Relaxed structures from a DFT study of interstitial Cu in SiC (P63mc); 4H polytype

They can include metastable forms, forms that only their symmetry keeps from distorting, and reference structures, such as a clean host or a free molecule. Many lattices were held, and may come from another functional.

A supercell with the defect (36 C, 1 Cu and 36 Si atoms, charge +1), relaxed in r2SCAN:
73
Lattice="9.228 0 0 4.614 7.9917 0 0 0 10.0714" pbc="T T T"
Si 9.231 5.329 0.002
Si 12.301 5.329 0.002
Si 10.766 7.988 0.002
Cu 1.538 0.888 1.262
C 6.152 0 1.888
C 4.632 2.674 1.884
C 7.671 2.674 1.884
C 10.765 2.735 1.914
C 3.076 5.328 1.888
C 6.152 5.307 1.884
C 9.228 5.328 1.888
C 7.751 7.956 1.914
C 13.78 7.956 1.914
Si 6.152 1.772 2.524
Si 4.611 4.441 2.524
Si 7.693 4.441 2.524
Si 10.766 4.467 2.531
Si 9.251 7.09 2.531
Si 12.28 7.09 2.53
Si 3.156 1.822 2.591
Si 9.148 1.822 2.591
Si 6.152 7.011 2.591
C 3.081 1.779 4.443
C 6.152 1.775 4.414
C 9.222 1.779 4.443
C 4.613 4.44 4.414
C 7.69 4.44 4.414
C 10.765 4.446 4.413
C 6.152 7.097 4.443
C 9.234 7.1 4.413
C 12.298 7.1 4.413
Si 10.766 2.677 5.04
Si 9.229 5.329 5.038
Si 12.302 5.329 5.038
Si 7.702 7.984 5.04
Si 10.766 7.989 5.038
Si 13.83 7.984 5.04
Si 4.624 2.67 5.05
Si 7.679 2.67 5.05
Si 6.152 5.315 5.05
C 4.619 2.667 6.927
C 7.685 2.667 6.927
C 10.766 2.67 6.918
C 6.152 5.322 6.927
C 9.229 5.328 6.919
C 12.302 5.328 6.919
C 7.695 7.988 6.918
C 10.766 7.99 6.919
C 13.836 7.988 6.918
Si 1.538 0.888 7.509
Si 4.621 0.89 7.539
Si 7.682 0.89 7.539
Si 3.082 3.557 7.539
Si 9.222 3.557 7.539
Si 4.612 6.208 7.539
Si 7.691 6.208 7.539
Si 10.766 6.215 7.549
Si 6.152 3.552 7.561
C 1.538 0.888 9.365
C 4.634 0.896 9.432
C 7.669 0.896 9.432
C 3.093 3.565 9.432
C 9.21 3.566 9.432
C 4.61 6.193 9.432
C 7.693 6.193 9.432
C 10.766 6.215 9.447
C 6.152 3.552 9.452
Si 10.766 2.753 9.996
Si 7.767 7.947 9.996
Si 13.764 7.947 9.996
Si 4.617 2.665 10.069
Si 7.687 2.665 10.069
Si 6.152 5.324 10.069

A supercell with the defect (128 C, 1 Cu and 128 Si atoms, charge +1), relaxed in r2SCAN:
257
Lattice="12.304 0 0 6.152 10.6556 0 0 0 20.1428" pbc="T T T"
Si 12.298 5.341 -0.001
Si 15.383 5.341 -0.001
Si 10.775 7.979 -0.001
Si 13.841 7.991 0
Si 16.908 7.98 -0.001
Si 12.317 10.652 -0.001
Si 15.365 10.652 -0.001
Cu 1.542 0.891 1.266
C 6.16 0 1.889
C 9.221 0 1.888
C 4.638 2.677 1.884
C 7.689 2.665 1.886
C 10.74 2.679 1.884
C 13.838 2.742 1.915
C 3.08 5.335 1.888
C 6.153 5.326 1.886
C 9.226 5.326 1.886
C 12.3 5.335 1.888
C 4.61 7.986 1.888
C 7.69 7.962 1.884
C 10.77 7.985 1.888
C 13.842 7.992 1.889
C 9.292 10.612 1.915
C 18.393 10.618 1.915
Si 6.167 1.775 2.525
Si 9.214 1.776 2.524
Si 7.69 4.44 2.522
Si 4.62 4.453 2.525
Si 10.76 4.454 2.525
Si 13.843 4.48 2.535
Si 6.145 7.092 2.525
Si 9.237 7.092 2.525
Si 12.307 7.106 2.524
Si 15.379 7.106 2.524
Si 10.8 9.749 2.535
Si 13.843 9.766 2.524
Si 16.888 9.75 2.534
Si 3.16 1.825 2.594
Si 12.22 1.827 2.593
Si 7.692 9.669 2.593
C 3.084 1.781 4.447
C 6.155 1.778 4.417
C 9.229 1.778 4.417
C 12.3 1.782 4.446
C 4.616 4.442 4.417
C 7.692 4.442 4.414
C 10.768 4.442 4.417
C 13.844 4.45 4.421
C 6.154 7.105 4.417
C 9.231 7.105 4.417
C 12.307 7.106 4.416
C 15.382 7.106 4.416
C 7.692 9.762 4.446
C 10.776 9.765 4.421
C 13.844 9.769 4.416
C 16.913 9.766 4.42
Si 6.158 0 5.047
Si 9.225 0.001 5.047
Si 7.691 2.666 5.044
Si 3.079 5.333 5.047
Si 6.154 5.328 5.044
Si 9.228 5.328 5.044
Si 12.303 5.333 5.047
Si 4.613 7.989 5.047
Si 10.77 7.989 5.047
Si 13.843 7.993 5.043
Si 4.628 2.672 5.06
Si 10.754 2.672 5.06
Si 13.843 2.678 5.054
Si 7.691 7.978 5.06
Si 9.24 10.65 5.054
Si 18.447 10.65 5.054
C -0.001 -0.001 6.931
C 3.078 -0.001 6.932
C 6.153 0.001 6.929
C 9.227 0.001 6.929
C 1.538 2.666 6.932
C 4.617 2.666 6.935
C 7.69 2.665 6.928
C 10.763 2.666 6.935
C 3.077 5.329 6.929
C 6.153 5.328 6.928
C 9.228 5.328 6.928
C 12.303 5.329 6.929
C 4.614 7.991 6.929
C 7.69 7.988 6.935
C 10.766 7.991 6.929
C 13.842 7.992 6.926
Si 1.537 0.887 7.561
Si 4.616 0.887 7.563
Si 7.689 0.888 7.561
Si 10.763 0.887 7.563
Si 3.076 3.554 7.563
Si 6.154 3.553 7.564
Si 9.225 3.553 7.564
Si 12.302 3.554 7.563
Si 4.614 6.215 7.561
Si 7.689 6.212 7.564
Si 10.765 6.215 7.561
Si 13.841 6.216 7.56
Si 6.15 8.877 7.563
Si 9.229 8.877 7.563
Si 12.304 8.879 7.56
Si 15.379 8.879 7.56
C 13.84 6.214 9.45
C 12.302 8.878 9.45
C 15.378 8.878 9.449
C 1.536 0.886 9.45
C 4.612 0.886 9.452
C 7.688 0.887 9.451
C 10.764 0.886 9.452
C 3.074 3.55 9.452
C 6.151 3.551 9.452
C 9.225 3.551 9.452
C 12.302 3.55 9.452
C 4.613 6.214 9.451
C 7.688 6.213 9.452
C 10.763 6.214 9.451
C 6.15 8.878 9.452
C 9.226 8.877 9.452
Si -0.001 -0.001 10.073
Si 3.075 -0.001 10.073
Si 6.152 -0.001 10.073
Si 9.226 -0.001 10.073
Si 1.537 2.663 10.073
Si 4.614 2.663 10.074
Si 7.689 2.663 10.075
Si 10.764 2.663 10.074
Si 3.075 5.328 10.073
Si 6.151 5.327 10.075
Si 9.227 5.327 10.075
Si 12.303 5.328 10.073
Si 4.613 7.99 10.073
Si 7.689 7.99 10.074
Si 10.765 7.99 10.073
Si 13.841 7.991 10.072
C 0 0 11.958
C 3.076 0 11.958
C 6.152 0 11.958
C 9.227 0 11.958
C 1.538 2.664 11.958
C 4.614 2.664 11.959
C 7.69 2.664 11.96
C 10.765 2.664 11.959
C 3.076 5.328 11.958
C 6.152 5.327 11.96
C 9.228 5.327 11.96
C 12.304 5.328 11.958
C 4.614 7.991 11.958
C 7.69 7.991 11.959
C 10.766 7.991 11.958
C 13.842 7.992 11.957
Si 3.077 1.777 12.585
Si 6.153 1.776 12.587
Si 9.228 1.776 12.587
Si 12.304 1.777 12.585
Si 4.615 4.441 12.587
Si 7.691 4.44 12.589
Si 10.767 4.441 12.587
Si 13.843 4.442 12.585
Si 6.152 7.104 12.587
Si 9.229 7.104 12.587
Si 12.305 7.105 12.585
Si 15.38 7.105 12.586
Si 7.691 9.768 12.585
Si 10.768 9.768 12.585
Si 13.843 9.768 12.586
Si 16.918 9.768 12.585
C 3.078 1.778 14.479
C 6.155 1.777 14.48
C 9.229 1.777 14.48
C 12.305 1.778 14.479
C 4.616 4.443 14.48
C 7.692 4.441 14.483
C 10.768 4.443 14.48
C 13.844 4.444 14.477
C 6.153 7.105 14.48
C 9.231 7.105 14.48
C 12.307 7.106 14.478
C 15.381 7.106 14.479
C 7.692 9.769 14.479
C 10.77 9.768 14.477
C 13.844 9.768 14.479
C 16.918 9.768 14.477
Si 6.155 0 15.097
Si 9.227 0 15.097
Si 12.302 -0.001 15.091
Si 4.617 2.666 15.095
Si 7.691 2.665 15.101
Si 10.765 2.666 15.095
Si 13.843 2.669 15.091
Si 3.077 5.331 15.097
Si 6.153 5.329 15.101
Si 9.229 5.329 15.101
Si 12.305 5.331 15.097
Si 4.613 7.991 15.097
Si 7.691 7.99 15.095
Si 10.769 7.991 15.097
Si 13.843 7.993 15.1
Si 9.232 10.654 15.091
C 4.617 2.666 16.985
C 7.69 2.664 16.992
C 10.763 2.666 16.985
C 13.842 2.67 16.982
C 6.152 5.328 16.992
C 9.228 5.328 16.992
C 12.304 5.332 16.987
C 15.38 5.332 16.987
C 7.69 7.988 16.985
C 10.769 7.99 16.987
C 13.842 7.992 16.991
C 16.915 7.99 16.987
C 9.233 10.653 16.982
C 12.307 10.654 16.987
C 15.377 10.654 16.987
C 18.451 10.653 16.982
Si 1.537 0.888 17.575
Si 4.622 0.89 17.601
Si 7.689 0.887 17.618
Si 10.757 0.891 17.602
Si 3.082 3.557 17.601
Si 6.153 3.552 17.618
Si 9.225 3.552 17.618
Si 12.296 3.558 17.601
Si 4.613 6.215 17.617
Si 7.689 6.212 17.618
Si 10.765 6.215 17.617
Si 13.841 6.216 17.618
Si 6.15 8.87 17.601
Si 9.229 8.869 17.601
Si 12.304 8.878 17.618
Si 15.378 8.878 17.618
C 1.535 0.886 19.436
C 4.637 0.893 19.501
C 7.688 0.887 19.515
C 10.739 0.894 19.501
C 3.093 3.569 19.501
C 6.151 3.55 19.516
C 9.224 3.551 19.516
C 12.282 3.569 19.5
C 4.613 6.213 19.515
C 7.688 6.212 19.515
C 10.762 6.213 19.515
C 13.84 6.215 19.517
C 6.144 8.852 19.501
C 9.232 8.85 19.5
C 12.303 8.877 19.517
C 15.378 8.878 19.517
Si 4.619 2.666 20.137
Si 7.688 2.663 20.14
Si 10.757 2.667 20.137
Si 13.839 2.759 20.066
Si 6.151 5.326 20.14
Si 9.226 5.326 20.14
Si 7.689 7.982 20.136
Si 9.308 10.605 20.066
Si 18.375 10.608 20.066

A supercell with the defect (36 C, 1 Cu and 36 Si atoms, charge +1), relaxed in HSE06 with r2SCAN's correction to the forces for the k-mesh:
73
Lattice="9.2062 0 0 4.6031 7.9728 0 0 0 10.0483" pbc="T T T"
Si 9.206 5.315 0.002
Si 12.269 5.315 0.002
Si 10.737 7.967 0.002
Cu 1.534 0.886 1.257
C 6.137 -0.001 1.883
C 4.622 2.668 1.88
C 7.653 2.668 1.88
C 10.741 2.727 1.911
C 3.069 5.314 1.884
C 6.137 5.293 1.88
C 9.206 5.314 1.884
C 7.733 7.937 1.911
C 13.748 7.937 1.911
Si 6.14 1.77 2.519
Si 4.603 4.433 2.519
Si 7.677 4.433 2.519
Si 10.743 4.459 2.525
Si 9.233 7.075 2.525
Si 12.253 7.074 2.525
Si 3.151 1.82 2.586
Si 9.128 1.82 2.586
Si 6.14 6.996 2.586
C 3.081 1.781 4.434
C 6.144 1.777 4.404
C 9.206 1.781 4.434
C 4.609 4.435 4.404
C 7.678 4.436 4.404
C 10.746 4.442 4.404
C 6.144 7.086 4.434
C 9.219 7.089 4.404
C 12.275 7.089 4.404
Si 6.14 0.001 5.027
Si 4.617 2.667 5.039
Si 7.664 2.667 5.039
Si 10.743 2.675 5.029
Si 6.14 5.306 5.039
Si 9.211 5.32 5.027
Si 12.276 5.319 5.027
Si 7.687 7.969 5.029
Si 13.8 7.969 5.028
C 4.609 2.661 6.912
C 7.667 2.661 6.912
C 10.741 2.665 6.903
C 6.138 5.309 6.912
C 9.208 5.316 6.903
C 12.274 5.316 6.903
C 7.679 7.969 6.903
C 10.741 7.971 6.903
C 13.804 7.969 6.903
Si 1.532 0.883 7.492
Si 4.609 0.886 7.522
Si 7.662 0.886 7.522
Si 3.073 3.546 7.522
Si 6.135 3.541 7.545
Si 9.198 3.546 7.522
Si 4.6 6.191 7.522
Si 7.671 6.191 7.522
Si 10.738 6.199 7.533
C 1.528 0.881 9.343
C 4.618 0.889 9.411
C 7.644 0.889 9.411
C 6.131 3.538 9.431
C 3.081 3.552 9.411
C 9.182 3.553 9.411
C 4.593 6.173 9.411
C 7.669 6.173 9.411
C 10.734 6.196 9.425
Si 4.603 2.657 10.046
Si 7.666 2.657 10.046
Si 10.737 2.745 9.972
Si 6.134 5.31 10.046
Si 7.746 7.926 9.972
Si 13.728 7.926 9.972

A supercell with the defect (36 C, 1 Cu and 36 Si atoms, charge +1), relaxed in PBEsol with r2SCAN's correction to the forces for the k-mesh:
73
Lattice="9.2371 0 0 4.6185 7.9995 0 0 0 10.0796" pbc="T T T"
Si 9.236 5.333 0.002
Si 12.309 5.332 0.002
Si 10.773 7.994 0.002
Cu 1.539 0.888 1.261
C 6.158 -0.001 1.889
C 4.638 2.677 1.885
C 7.678 2.677 1.885
C 10.777 2.734 1.916
C 3.079 5.332 1.889
C 6.158 5.31 1.885
C 9.237 5.332 1.889
C 7.757 7.965 1.916
C 13.796 7.964 1.916
Si 6.161 1.775 2.526
Si 4.618 4.448 2.526
Si 7.703 4.448 2.526
Si 10.779 4.473 2.533
Si 9.263 7.099 2.533
Si 12.295 7.098 2.533
Si 3.162 1.826 2.595
Si 9.159 1.826 2.595
Si 6.161 7.019 2.595
C 3.091 1.787 4.45
C 6.165 1.783 4.418
C 9.238 1.787 4.449
C 4.624 4.451 4.418
C 7.705 4.451 4.418
C 10.783 4.457 4.417
C 6.164 7.111 4.45
C 9.25 7.114 4.417
C 12.316 7.113 4.417
Si 6.161 0.002 5.042
Si 10.78 2.685 5.045
Si 9.242 5.338 5.042
Si 12.317 5.338 5.042
Si 7.713 7.996 5.045
Si 13.846 7.996 5.045
Si 4.633 2.677 5.055
Si 7.69 2.677 5.055
Si 6.161 5.324 5.055
C 4.625 2.669 6.933
C 7.693 2.669 6.933
C 10.777 2.673 6.926
C 6.159 5.326 6.933
C 9.239 5.334 6.925
C 12.315 5.334 6.925
C 7.705 7.996 6.926
C 10.777 7.998 6.925
C 13.85 7.996 6.926
Si 1.538 0.886 7.516
Si 4.624 0.889 7.545
Si 7.688 0.889 7.545
Si 3.083 3.558 7.545
Si 9.229 3.558 7.545
Si 4.615 6.211 7.545
Si 7.697 6.211 7.545
Si 6.156 3.553 7.568
Si 10.775 6.219 7.556
C 1.533 0.884 9.374
C 4.634 0.893 9.44
C 7.669 0.893 9.44
C 3.092 3.564 9.44
C 9.211 3.565 9.44
C 4.609 6.192 9.44
C 7.694 6.192 9.44
C 6.151 3.55 9.46
C 10.77 6.216 9.454
Si 10.773 2.754 10.003
Si 7.772 7.952 10.003
Si 13.773 7.952 10.003
Si 4.618 2.666 10.077
Si 7.691 2.666 10.077
Si 6.154 5.327 10.077
